Relaxed structures: LiSeAsS

In LiSeAsS, every S atom was replaced by O or Te. Each began in the structure of LiSeAsS, and the atoms and the lattice relaxed within its symmetry.

LiSeAsS (Cm), relaxed in r2SCAN (VASP):
{"group": "Cm", "cell": {"a": 5.448, "b": 5.367, "c": 5.65, "beta": 93.64}, "sites": [["As", "2a", 0.2207, 0.5, 0.5791], ["Li", "2a", 0.2502, 0, 0.0001], ["S", "2a", 0.2596, 0.5, 0.9652], ["Se", "2a", 0.2733, 0, 0.4869]]}

LiSeAsS (Cm), relaxed in optPBE-vdW (VASP):
{"group": "Cm", "cell": {"a": 5.513, "b": 5.432, "c": 5.701, "beta": 93.63}, "sites": [["As", "2a", 0.2225, 0.5, 0.5791], ["Li", "2a", 0.251, 0, 0.0004], ["S", "2a", 0.26, 0.5, 0.9684], ["Se", "2a", 0.2703, 0, 0.4835]]}

LiSeAsO (Cm), unstable to distortion according to a learned potential, relaxed in PBEsol (VASP):
{"group": "Cm", "cell": {"a": 5.447, "b": 5.357, "c": 5.034, "beta": 93.46}, "sites": [["As", "2a", 0.2586, 0.5, 0.5875], ["Li", "2a", 0.1483, 0, 0.0079], ["O", "2a", 0.303, 0.5, 0.9294], ["Se", "2a", 0.294, 0, 0.5066]]}

LiSeAsO (Cm), unstable to distortion according to a learned potential, relaxed in optPBE-vdW (VASP):
{"group": "Cm", "cell": {"a": 5.653, "b": 5.538, "c": 5.002, "beta": 94.45}, "sites": [["As", "2a", 0.2527, 0.5, 0.5852], ["Li", "2a", 0.1444, 0, 0.0076], ["O", "2a", 0.3083, 0.5, 0.9309], ["Se", "2a", 0.2984, 0, 0.5077]]}

LiSeAsTe (Cm), unstable to distortion according to a learned potential, relaxed in PBEsol (VASP):
{"group": "Cm", "cell": {"a": 5.662, "b": 5.541, "c": 5.78, "beta": 93.63}, "sites": [["As", "2a", 0.1987, 0.5, 0.5465], ["Li", "2a", 0.2715, 0, 0.0134], ["Se", "2a", 0.2592, 0, 0.4802], ["Te", "2a", 0.2744, 0.5, 0.9912]]}

LiSeAsTe (Cm), unstable to distortion according to a learned potential, relaxed in optPBE-vdW (VASP):
{"group": "Cm", "cell": {"a": 5.801, "b": 5.683, "c": 6.119, "beta": 94.82}, "sites": [["As", "2a", 0.2001, 0.5, 0.5513], ["Li", "2a", 0.2676, 0, 0.0321], ["Se", "2a", 0.2697, 0, 0.472], ["Te", "2a", 0.2664, 0.5, 0.9759]]}
